Relaxed structures from a DFT study of Co on Hf's site in HfZrO4 (Pc)

They can include metastable forms and reference structures, such as a clean host or a free molecule. Learned potentials proposed many of the starting structures, and made any amorphous part.

A periodic cell (CoHf23O96Zr24, charge -3, net moment 2 μB), relaxed in HSE06:
144
Lattice="-5.2731 -10.1022 5.0861 -5.25 5.0511 -10.1482 5.2808 -5.0511 -10.1641" pbc="T T T"
Zr -0.135 -1.091 -17.843
O -1.407 -4.873 -16.49
O -1.367 0.207 -16.492
O -0.703 -2.186 -15.958
Hf -2.469 -6.251 -15.23
Hf 0.185 -3.862 -15.235
Hf -2.414 -1.165 -15.232
Co -4.855 -8.449 -14.837
O -1.19 -4.862 -13.953
O -3.806 -0.177 -13.953
O -1.174 0.189 -13.972
O -3.834 -5.243 -13.942
O -1.956 -7.234 -13.412
O -4.554 -2.879 -13.402
O 0.692 -2.872 -13.427
O -1.928 -2.175 -13.417
O -4.603 -8.024 -12.876
Zr -2.797 -8.95 -12.664
Zr -0.161 -6.238 -12.689
Zr -2.782 -3.875 -12.683
Zr 2.49 -3.885 -12.684
Zr -0.14 -1.175 -12.702
Zr -2.787 1.203 -12.668
Zr -5.43 -6.25 -12.65
O 3.721 -5.032 -11.553
O -4.013 -10.34 -11.377
O -1.383 -9.926 -11.412
O -4.028 -5.25 -11.388
O 1.159 -5.217 -11.421
O -1.427 -4.871 -11.408
O -4.039 -0.198 -11.406
O -1.398 0.178 -11.429
O -0.699 -7.239 -10.861
O -3.343 -2.864 -10.867
O 1.907 -2.87 -10.869
O -5.964 -2.202 -10.873
O -0.719 -2.189 -10.886
O -3.304 2.128 -10.807
O -3.249 -7.988 -10.682
O -5.961 -7.183 -10.742
Hf -5.055 -8.911 -10.168
Hf 2.829 -6.199 -10.151
Hf 0.167 -3.872 -10.158
Hf -2.45 -1.169 -10.156
Hf -2.441 -11.282 -10.144
Hf 0.195 -8.939 -10.14
Hf -2.441 -6.238 -10.121
Hf -5.085 -3.886 -10.135
Hf -5.071 1.179 -10.121
O -3.83 -10.293 -8.871
O -1.187 -9.936 -8.877
O 1.39 -5.251 -8.899
O -3.827 -5.234 -8.867
O -6.459 -4.877 -8.874
O -1.206 -4.866 -8.877
O 3.967 -4.864 -8.883
O -3.819 -0.194 -8.87
O -6.439 0.167 -8.868
O -1.193 0.177 -8.908
O -1.94 -12.294 -8.354
O 3.358 -7.251 -8.354
O 0.706 -2.88 -8.351
O -7.157 -2.199 -8.357
O -1.92 -2.186 -8.36
O -4.579 -7.937 -8.291
O 0.703 -7.917 -8.334
O -7.215 -7.21 -8.294
O -1.919 -7.204 -8.286
O -4.547 -2.878 -8.334
O -4.564 2.181 -8.319
Zr 2.505 -3.892 -7.659
Zr -2.786 -8.921 -7.621
Zr 2.491 -8.909 -7.607
Zr -5.425 -6.233 -7.594
Zr -0.14 -6.224 -7.602
Zr -8.099 -3.885 -7.567
Zr -2.779 -3.867 -7.602
Zr -5.422 -1.196 -7.59
Zr -0.145 -1.182 -7.638
Zr -2.796 1.204 -7.609
Zr -0.164 -11.348 -7.548
O -9.141 -5.403 -6.432
O -1.406 0.173 -6.369
O -4.039 -10.286 -6.341
O 1.209 -10.248 -6.337
O -1.422 -9.857 -6.335
O -4.019 -5.24 -6.329
O 1.246 -5.223 -6.342
O -1.394 -4.853 -6.33
O -6.616 -4.821 -6.321
O -4.048 -0.179 -6.33
O -8.573 -2.783 -5.918
O -0.764 -12.236 -5.847
O -3.343 -7.904 -5.785
O 1.916 -7.893 -5.79
O -5.985 -7.231 -5.789
O -0.695 -7.215 -5.771
O -3.343 -2.853 -5.808
O 1.933 -2.862 -5.775
O -5.95 -2.166 -5.755
O -0.704 -2.191 -5.823
O -3.334 2.166 -5.768
Hf -2.417 -11.298 -5.082
Hf -5.085 -8.918 -5.082
Hf 0.168 -8.924 -5.075
Hf -7.753 -6.181 -5.077
Hf -2.442 -6.221 -5.069
Hf -5.081 -3.876 -5.068
Hf 0.199 -3.851 -5.057
Hf -2.441 -1.169 -5.071
O -3.851 -10.277 -3.822
O -1.219 -9.904 -3.822
O -3.815 -5.216 -3.802
O -6.453 -4.881 -3.808
O -1.182 -4.883 -3.805
O -3.834 -0.193 -3.801
O -1.196 0.188 -3.85
O -9.075 -5.266 -3.747
O -4.56 -7.918 -3.28
O -1.931 -7.23 -3.266
O -1.925 -2.218 -3.319
O -1.973 -12.234 -3.206
O -7.188 -7.238 -3.238
O -4.579 -2.874 -3.248
O 0.695 -2.869 -3.243
Zr -2.792 -8.931 -2.557
Zr -5.429 -6.236 -2.531
Zr -0.159 -6.237 -2.53
Zr -2.783 -3.85 -2.515
Zr -0.149 -1.126 -2.473
O -4.045 -10.288 -1.291
O -1.418 -9.91 -1.262
O -4.056 -5.241 -1.251
O -1.424 -4.884 -1.253
O -3.352 -7.906 -0.757
O -5.995 -7.249 -0.734
O -3.36 -2.855 -0.724
O -0.714 -2.22 -0.706
Hf -2.469 -11.274 0.02
Hf -5.09 -8.932 -0.019
Hf -2.46 -6.245 0.023
O -3.866 -10.257 1.22
O -3.803 -5.201 1.27
O -4.56 -7.897 1.74

A periodic cell (CoHf23O96Zr24, net moment 5 μB), relaxed in HSE06:
144
Lattice="-5.2731 -10.1022 5.0861 -5.25 5.0511 -10.1482 5.2808 -5.0511 -10.1641" pbc="T T T"
Zr -0.125 -1.158 -17.794
O -1.41 -4.873 -16.491
O -1.385 0.184 -16.513
O -0.706 -2.196 -15.966
Hf -2.444 -6.233 -15.218
Hf 0.187 -3.868 -15.233
Hf -2.428 -1.176 -15.234
Co -4.899 -8.957 -15.037
O -3.817 -5.237 -13.95
O -1.181 -4.867 -13.958
O -3.807 -0.18 -13.959
O -1.176 0.173 -13.975
O -4.545 -7.944 -13.41
O -1.916 -7.235 -13.424
O -4.548 -2.871 -13.427
O 0.719 -2.86 -13.436
O -1.916 -2.181 -13.425
Zr -2.756 -8.919 -12.666
Zr -5.406 -6.247 -12.659
Zr -0.146 -6.232 -12.69
Zr -2.776 -3.864 -12.68
Zr 2.493 -3.893 -12.716
Zr -0.141 -1.183 -12.692
Zr -2.786 1.192 -12.685
O 3.737 -4.996 -11.535
O -4.032 -10.29 -11.383
O -1.402 -9.928 -11.403
O -4.044 -5.23 -11.4
O 1.174 -5.201 -11.42
O -1.426 -4.87 -11.409
O -4.037 -0.178 -11.409
O -1.411 0.183 -11.419
O -3.348 -7.899 -10.88
O -5.973 -7.245 -10.856
O -0.722 -7.249 -10.889
O 2.013 -2.853 -10.882
O -3.344 -2.85 -10.881
O -5.979 -2.2 -10.872
O -0.689 -2.196 -10.889
O -3.347 2.209 -10.885
Hf 0.197 -8.908 -10.166
Hf 2.831 -6.208 -10.166
Hf -2.444 -1.176 -10.151
Hf -2.449 -11.286 -10.138
Hf -5.069 -8.924 -10.133
Hf -2.449 -6.227 -10.142
Hf -5.082 -3.876 -10.132
Hf 0.184 -3.874 -10.144
Hf -5.076 1.176 -10.139
O 4.127 -4.856 -8.955
O -3.804 -10.275 -8.858
O -1.175 -9.914 -8.886
O -3.812 -5.224 -8.872
O 1.46 -5.218 -8.891
O -6.449 -4.878 -8.871
O -1.171 -4.88 -8.886
O -3.814 -0.183 -8.882
O -6.455 0.179 -8.875
O -1.186 0.17 -8.889
O 0.723 -7.914 -8.36
O 0.737 -2.848 -8.375
O -1.911 -2.196 -8.362
O -1.892 -12.284 -8.321
O -4.541 -7.922 -8.328
O -7.179 -7.238 -8.335
O -1.917 -7.242 -8.346
O 3.354 -7.221 -8.345
O -4.551 -2.867 -8.339
O -7.191 -2.184 -8.331
O -4.55 2.182 -8.342
Zr -0.119 -11.266 -7.682
Zr -2.774 -8.919 -7.58
Zr 2.495 -8.897 -7.609
Zr -5.42 -6.233 -7.599
Zr -0.142 -6.238 -7.607
Zr -2.78 -3.864 -7.597
Zr 2.509 -3.867 -7.63
Zr -5.421 -1.19 -7.597
Zr -0.155 -1.191 -7.605
Zr -2.787 1.185 -7.606
Zr -8.087 -3.847 -7.546
O -1.413 0.174 -6.35
O -4.06 -10.283 -6.31
O 1.186 -10.303 -6.334
O -1.413 -10.04 -6.326
O -4.045 -5.24 -6.325
O 1.227 -5.237 -6.341
O -6.688 -4.871 -6.321
O -1.409 -4.885 -6.337
O -4.055 -0.177 -6.336
O -9.352 -5.176 -6.247
O -3.342 -7.924 -5.785
O 1.912 -7.917 -5.804
O -0.734 -7.287 -5.83
O -5.986 -7.24 -5.792
O -3.357 -2.857 -5.808
O 1.922 -2.86 -5.806
O -8.644 -2.824 -5.782
O -5.992 -2.201 -5.793
O -0.724 -2.211 -5.831
O -3.343 2.187 -5.785
O -0.67 -12.522 -5.748
Hf -5.105 -8.911 -5.063
Hf 0.18 -8.933 -5.063
Hf -7.732 -6.217 -5.052
Hf -2.451 -6.228 -5.067
Hf -5.086 -3.876 -5.06
Hf 0.191 -3.866 -5.064
Hf -2.448 -1.182 -5.073
Hf -2.51 -11.257 -5.008
O -3.834 -10.265 -3.786
O -1.191 -9.937 -3.806
O -3.817 -5.227 -3.799
O -6.45 -4.876 -3.79
O -1.184 -4.892 -3.812
O -3.835 -0.193 -3.811
O -1.192 0.178 -3.839
O -9.062 -5.249 -3.737
O -4.56 -7.917 -3.26
O -7.186 -7.241 -3.26
O -1.92 -7.243 -3.274
O -4.563 -2.869 -3.266
O 0.704 -2.861 -3.272
O -1.914 -2.204 -3.305
O -1.935 -12.257 -3.23
Zr -2.783 -8.903 -2.51
Zr -5.418 -6.238 -2.517
Zr -0.15 -6.235 -2.528
Zr -2.779 -3.856 -2.529
Zr -0.166 -1.151 -2.487
O -1.421 -9.923 -1.252
O -1.421 -4.88 -1.26
O -4.052 -10.291 -1.238
O -4.051 -5.23 -1.249
O -3.357 -7.902 -0.734
O -5.992 -7.248 -0.71
O -3.366 -2.84 -0.739
O -0.732 -2.223 -0.724
Hf -2.465 -11.277 0.025
Hf -5.093 -8.931 0.008
Hf -2.455 -6.232 0.012
O -3.837 -10.275 1.316
O -3.836 -5.222 1.279
O -4.559 -7.896 1.774

A periodic cell (CoHf23O96Zr24, charge +1, net moment 2 μB), relaxed in HSE06:
144
Lattice="-5.2731 -10.1022 5.0861 -5.25 5.0511 -10.1482 5.2808 -5.0511 -10.1641" pbc="T T T"
Zr -0.172 -1.195 -17.712
O -1.413 -4.81 -16.484
O -1.51 0.072 -16.375
O -3.143 -2.46 -15.847
O -0.742 -2.146 -15.814
Hf -2.432 -6.212 -15.219
Hf 0.203 -3.89 -15.21
Co -2.143 -1.121 -14.968
O -3.595 -0.191 -14.126
O -3.81 -5.222 -13.956
O -1.184 -4.868 -13.953
O -1.138 0.101 -13.966
O -1.905 -2.15 -13.458
O -4.529 -7.917 -13.422
O -1.908 -7.24 -13.442
O -4.534 -2.891 -13.398
O 0.738 -2.889 -13.42
Zr -2.773 -8.922 -12.68
Zr -5.417 -6.269 -12.667
Zr -0.14 -6.245 -12.686
Zr -2.778 -3.875 -12.669
Zr 2.511 -3.883 -12.697
Zr -2.748 1.172 -12.712
Zr -0.073 -1.213 -12.649
O -4.026 -0.178 -11.471
O -4.067 -10.263 -11.404
O -1.414 -9.92 -11.395
O -4.033 -5.232 -11.412
O 1.245 -5.24 -11.444
O -1.403 -4.88 -11.418
O 3.876 -4.864 -11.396
O -1.383 0.183 -11.426
O -3.348 -7.9 -10.879
O -5.988 -7.28 -10.894
O -0.705 -7.247 -10.878
O -3.352 -2.848 -10.891
O 1.917 -2.848 -10.926
O -5.985 -2.205 -10.886
O -0.73 -2.222 -10.921
O -3.345 2.195 -10.878
Hf 2.828 -6.228 -10.157
Hf 0.2 -3.888 -10.164
Hf -2.436 -1.174 -10.158
Hf -5.065 1.182 -10.164
Hf -2.437 -11.285 -10.133
Hf -5.061 -8.914 -10.134
Hf 0.186 -8.922 -10.14
Hf -2.447 -6.225 -10.145
Hf -5.082 -3.883 -10.143
O -3.791 -10.283 -8.866
O -1.161 -9.931 -8.859
O -3.827 -5.231 -8.879
O 1.451 -5.229 -8.936
O -6.454 -4.873 -8.868
O -1.195 -4.858 -8.895
O -3.825 -0.166 -8.913
O -6.461 0.185 -8.883
O -1.184 0.177 -8.892
O 4.086 -4.869 -8.826
O -7.167 -7.256 -8.365
O -1.929 -7.245 -8.36
O 3.367 -7.246 -8.379
O -4.56 -2.857 -8.357
O 0.731 -2.831 -8.421
O -1.925 -2.179 -8.365
O -1.896 -12.29 -8.345
O -4.569 -7.942 -8.336
O 0.753 -7.913 -8.332
O -7.185 -2.175 -8.343
O -4.579 2.186 -8.323
Zr 2.522 -8.93 -7.7
Zr -0.137 -11.281 -7.573
Zr -2.765 -8.919 -7.595
Zr -5.417 -6.231 -7.592
Zr -0.157 -6.215 -7.635
Zr -8.055 -3.857 -7.595
Zr -2.789 -3.862 -7.603
Zr 2.446 -3.899 -7.568
Zr -5.411 -1.19 -7.607
Zr -0.146 -1.192 -7.618
Zr -2.793 1.189 -7.612
O 1.035 -5.053 -6.499
O -4.04 -10.28 -6.312
O 1.234 -10.092 -6.325
O -1.427 -9.931 -6.305
O -9.31 -5.219 -6.316
O -4.081 -5.221 -6.325
O -6.694 -4.857 -6.318
O -1.495 -4.901 -6.332
O -4.052 -0.174 -6.348
O -1.428 0.187 -6.332
O -0.706 -12.281 -5.783
O -3.332 -7.897 -5.809
O -0.622 -7.253 -5.806
O -5.987 -7.242 -5.798
O -8.649 -2.795 -5.822
O -3.374 -2.84 -5.814
O 1.895 -2.806 -5.828
O -5.992 -2.171 -5.799
O -0.737 -2.214 -5.838
O -3.395 2.223 -5.81
Hf 0.18 -13.983 -5.054
Hf -5.085 -8.913 -5.062
Hf -7.723 -6.229 -5.055
Hf -2.454 -6.229 -5.057
Hf -5.091 -3.863 -5.061
Hf 0.185 -3.876 -5.099
Hf -2.451 -1.185 -5.082
Hf -2.468 -11.309 -5.042
Hf 0.107 -8.94 -4.995
O -3.825 -10.26 -3.794
O -1.2 -9.938 -3.788
O -9.091 -5.225 -3.787
O -3.792 -5.212 -3.802
O -6.45 -4.878 -3.787
O -1.12 -4.92 -3.806
O -3.829 -0.179 -3.823
O -1.19 0.159 -3.795
O -1.928 -12.297 -3.26
O -4.553 -7.897 -3.275
O -1.905 -7.269 -3.286
O -7.198 -7.236 -3.259
O -4.551 -2.866 -3.259
O 0.725 -2.914 -3.263
O -1.907 -2.203 -3.289
Zr -2.806 -8.919 -2.51
Zr -0.144 -6.272 -2.523
Zr -5.425 -6.236 -2.514
Zr -2.773 -3.861 -2.515
Zr -0.136 -1.208 -2.529
O -1.421 -9.93 -1.25
O -1.414 -4.881 -1.259
O -4.071 -10.269 -1.248
O -4.059 -5.228 -1.248
O -3.372 -7.904 -0.723
O -6.006 -7.255 -0.726
O -3.35 -2.861 -0.712
O -0.723 -2.202 -0.746
Hf -2.468 -11.273 0.01
Hf -5.108 -8.925 0.022
Hf -2.464 -6.238 -0.002
O -3.836 -10.287 1.285
O -3.824 -5.238 1.278
O -4.57 -7.907 1.81

A periodic cell (CoHf23O96Zr24, net moment 3 μB), relaxed in HSE06:
144
Lattice="-5.2731 -10.1022 5.0861 -5.25 5.0511 -10.1482 5.2808 -5.0511 -10.1641" pbc="T T T"
Zr -0.162 -1.132 -17.747
O -1.397 -4.801 -16.484
O -1.316 0.269 -16.549
O -3.192 -2.539 -15.753
O -0.713 -2.097 -15.802
Hf -2.431 -6.2 -15.218
Hf 0.207 -3.88 -15.213
Co -2.268 -1.331 -14.996
O -3.736 -0.273 -14.08
O -3.821 -5.238 -13.958
O -1.18 -4.87 -13.957
O -1.211 0.045 -14.035
O -4.538 -7.927 -13.421
O -1.91 -7.231 -13.437
O -4.567 -2.918 -13.353
O 0.74 -2.892 -13.414
O -1.898 -2.204 -13.232
Zr -2.767 1.122 -12.756
Zr -2.764 -8.92 -12.685
Zr -5.413 -6.261 -12.666
Zr -0.135 -6.238 -12.687
Zr 2.513 -3.874 -12.708
Zr -0.113 -1.215 -12.671
Zr -2.783 -3.896 -12.643
O -4.015 -0.19 -11.458
O -3.999 -10.296 -11.417
O -1.385 -9.909 -11.404
O -4.034 -5.245 -11.398
O 1.255 -5.242 -11.448
O -1.389 -4.882 -11.407
O 3.886 -4.866 -11.444
O -1.379 0.199 -11.45
O -3.346 -7.914 -10.883
O -0.699 -7.247 -10.873
O 1.946 -2.864 -10.911
O -5.969 -2.189 -10.871
O -3.337 2.186 -10.892
O -5.952 -7.216 -10.847
O -3.336 -2.881 -10.821
O -0.678 -2.176 -10.834
Hf -5.092 -8.953 -10.177
Hf 2.833 -6.214 -10.175
Hf 0.211 -3.879 -10.152
Hf -2.426 -1.18 -10.167
Hf -5.053 1.188 -10.163
Hf -2.433 -11.274 -10.147
Hf 0.198 -8.921 -10.142
Hf -2.449 -6.237 -10.14
Hf -5.086 -3.879 -10.14
O -3.819 -10.289 -8.885
O -1.171 -9.926 -8.872
O -3.83 -5.242 -8.873
O 1.455 -5.231 -8.938
O -6.46 -4.876 -8.865
O -1.194 -4.858 -8.889
O 4.083 -4.884 -8.932
O -3.827 -0.173 -8.91
O -6.464 0.2 -8.882
O -1.192 0.186 -8.903
O -1.936 -7.245 -8.355
O 0.727 -2.829 -8.403
O -1.896 -12.279 -8.344
O -4.592 -7.963 -8.33
O 0.746 -7.914 -8.313
O -7.184 -7.268 -8.35
O 3.358 -7.217 -8.344
O -4.576 -2.87 -8.33
O -7.186 -2.167 -8.343
O -1.94 -2.165 -8.338
O -4.571 2.192 -8.329
Zr 2.526 -8.915 -7.678
Zr -0.137 -11.268 -7.581
Zr -2.788 -8.925 -7.609
Zr -5.42 -6.252 -7.6
Zr -0.153 -6.21 -7.622
Zr -8.05 -3.857 -7.604
Zr -2.794 -3.863 -7.61
Zr 2.48 -3.9 -7.576
Zr -5.41 -1.183 -7.611
Zr -0.149 -1.188 -7.629
Zr -2.798 1.193 -7.619
O 1.068 -5.057 -6.497
O -4.035 -10.29 -6.325
O 1.238 -10.093 -6.325
O -1.423 -9.921 -6.319
O -9.304 -5.219 -6.329
O -4.078 -5.225 -6.329
O -6.694 -4.855 -6.322
O -1.485 -4.892 -6.338
O -4.048 -0.174 -6.35
O -1.423 0.193 -6.345
O -0.698 -12.27 -5.791
O -3.347 -7.901 -5.815
O -5.979 -7.23 -5.782
O -0.674 -7.24 -5.795
O -8.635 -2.792 -5.826
O -3.366 -2.848 -5.802
O 1.919 -2.827 -5.802
O -5.987 -2.164 -5.796
O -0.725 -2.204 -5.83
O -3.384 2.21 -5.797
Hf 0.187 -13.973 -5.08
Hf -2.464 -11.296 -5.055
Hf -5.086 -8.922 -5.077
Hf -7.723 -6.238 -5.067
Hf -2.467 -6.227 -5.069
Hf -5.095 -3.864 -5.069
Hf 0.181 -3.887 -5.109
Hf -2.445 -1.18 -5.091
Hf 0.122 -8.908 -4.997
O -3.826 -10.257 -3.805
O -1.202 -9.926 -3.801
O -9.095 -5.218 -3.801
O -3.817 -5.215 -3.804
O -6.458 -4.871 -3.795
O -1.171 -4.89 -3.816
O -3.828 -0.179 -3.83
O -1.187 0.163 -3.818
O -1.925 -12.282 -3.255
O -4.559 -7.903 -3.275
O -7.201 -7.225 -3.256
O -1.917 -7.248 -3.282
O -4.555 -2.867 -3.256
O 0.716 -2.927 -3.269
O -1.915 -2.188 -3.281
Zr -0.138 -6.245 -2.554
Zr -2.801 -8.914 -2.52
Zr -5.421 -6.231 -2.526
Zr -2.775 -3.864 -2.527
Zr -0.137 -1.207 -2.543
O -4.064 -10.272 -1.258
O -1.421 -9.911 -1.257
O -4.043 -5.233 -1.251
O -1.4 -4.871 -1.268
O -3.363 -7.902 -0.722
O -6 -7.25 -0.73
O -3.341 -2.868 -0.704
O -0.717 -2.197 -0.744
Hf -2.455 -11.28 0.009
Hf -5.101 -8.923 0.01
Hf -2.45 -6.23 -0.008
O -3.838 -10.286 1.278
O -3.82 -5.23 1.281
O -4.572 -7.906 1.809

A periodic cell (CoHf23O96Zr24, charge +1, net moment 4 μB), relaxed in HSE06:
144
Lattice="-5.2731 -10.1022 5.0861 -5.25 5.0511 -10.1482 5.2808 -5.0511 -10.1641" pbc="T T T"
Zr -0.122 -1.17 -17.805
O -1.403 -4.863 -16.495
O -1.341 0.211 -16.503
O -0.696 -2.182 -15.961
Hf -2.431 -6.223 -15.226
Hf 0.192 -3.871 -15.234
Hf -2.419 -1.173 -15.233
Co -4.906 -8.957 -15.041
O -3.825 -5.235 -13.959
O -1.185 -4.869 -13.96
O -3.795 -0.174 -13.96
O -1.169 0.151 -13.954
O -4.545 -7.933 -13.422
O -1.923 -7.234 -13.432
O -4.548 -2.873 -13.433
O 0.715 -2.869 -13.428
O -1.919 -2.191 -13.425
Zr -5.387 -6.198 -12.756
Zr -2.756 -8.915 -12.674
Zr -0.152 -6.235 -12.691
Zr -2.774 -3.859 -12.679
Zr 2.49 -3.896 -12.717
Zr -0.145 -1.208 -12.663
Zr -2.778 1.2 -12.678
O 3.728 -4.999 -11.53
O -3.994 -10.336 -11.384
O -1.399 -9.92 -11.407
O -4.081 -5.264 -11.398
O 1.163 -5.203 -11.419
O -1.443 -4.878 -11.408
O -4.038 -0.181 -11.41
O -1.414 0.177 -11.408
O -3.42 -7.892 -10.881
O -6.009 -7.314 -10.861
O -0.753 -7.265 -10.898
O -3.346 -2.862 -10.884
O 2.011 -2.852 -10.879
O -5.986 -2.212 -10.886
O -0.695 -2.205 -10.881
O -3.354 2.214 -10.891
Hf 0.192 -8.912 -10.169
Hf 2.823 -6.216 -10.169
Hf -2.425 -11.307 -10.144
Hf -5.014 -9.058 -10.097
Hf -2.456 -6.232 -10.139
Hf -5.084 -3.873 -10.132
Hf 0.183 -3.882 -10.139
Hf -2.449 -1.178 -10.144
Hf -5.076 1.171 -10.142
O 4.118 -4.852 -8.951
O -3.797 -10.295 -8.851
O -1.177 -9.916 -8.888
O -3.815 -5.227 -8.874
O 1.455 -5.224 -8.896
O -6.447 -4.885 -8.881
O -1.173 -4.884 -8.89
O -3.815 -0.184 -8.883
O -6.456 0.18 -8.881
O -1.187 0.168 -8.885
O 0.723 -7.91 -8.364
O -1.916 -7.244 -8.35
O 0.757 -2.851 -8.368
O -1.901 -2.199 -8.356
O -1.887 -12.292 -8.324
O -4.543 -7.929 -8.347
O -7.18 -7.227 -8.329
O 3.356 -7.215 -8.342
O -4.548 -2.865 -8.347
O -7.188 -2.181 -8.335
O -4.546 2.179 -8.344
Zr -0.119 -11.259 -7.68
Zr 2.529 -3.874 -7.658
Zr -2.767 -8.91 -7.571
Zr 2.495 -8.898 -7.618
Zr -5.421 -6.242 -7.592
Zr -0.135 -6.23 -7.611
Zr -2.78 -3.867 -7.599
Zr -5.415 -1.185 -7.602
Zr -0.151 -1.191 -7.604
Zr -2.782 1.181 -7.604
Zr -8.09 -3.817 -7.52
O -4.061 -10.283 -6.302
O 1.193 -10.289 -6.34
O -1.416 -10.035 -6.331
O -4.043 -5.238 -6.327
O 1.253 -5.21 -6.347
O -6.69 -4.871 -6.324
O -1.4 -4.88 -6.342
O -4.053 -0.182 -6.338
O -1.412 0.167 -6.347
O -9.362 -5.166 -6.234
O -3.344 -7.917 -5.791
O 1.916 -7.901 -5.811
O -0.733 -7.275 -5.84
O -5.988 -7.243 -5.792
O -3.347 -2.858 -5.809
O -8.652 -2.808 -5.783
O 2.037 -2.833 -5.814
O -5.996 -2.202 -5.802
O -0.682 -2.213 -5.823
O -3.333 2.168 -5.775
O -0.677 -12.514 -5.746
Hf -5.107 -8.91 -5.054
Hf 0.186 -8.908 -5.085
Hf -7.736 -6.215 -5.052
Hf -2.452 -6.22 -5.072
Hf -5.083 -3.872 -5.064
Hf 0.203 -3.875 -5.055
Hf -2.444 -1.185 -5.07
Hf -2.519 -11.252 -5.015
O -3.829 -10.265 -3.772
O -1.192 -9.916 -3.83
O -3.815 -5.223 -3.802
O -6.454 -4.87 -3.797
O -1.17 -4.887 -3.823
O -3.835 -0.198 -3.814
O -1.193 0.176 -3.832
O -9.066 -5.242 -3.734
O -4.557 -7.914 -3.259
O -7.186 -7.24 -3.262
O -1.921 -7.237 -3.279
O -4.565 -2.867 -3.27
O 0.721 -2.845 -3.292
O -1.909 -2.207 -3.303
O -1.908 -12.249 -3.226
Zr -2.785 -8.89 -2.502
Zr -5.418 -6.228 -2.53
Zr -0.148 -6.237 -2.53
Zr -2.783 -3.854 -2.529
Zr -0.175 -1.154 -2.475
O -1.423 -9.965 -1.262
O -4.05 -5.235 -1.251
O -1.42 -4.882 -1.267
O -4.063 -10.281 -1.218
O -3.354 -7.91 -0.725
O -5.988 -7.245 -0.721
O -3.377 -2.839 -0.745
O -0.738 -2.228 -0.722
Hf -5.109 -8.918 0.017
Hf -2.458 -6.229 0.008
Hf -2.527 -11.2 0.073
O -3.85 -10.251 1.341
O -3.837 -5.219 1.274
O -4.559 -7.883 1.776
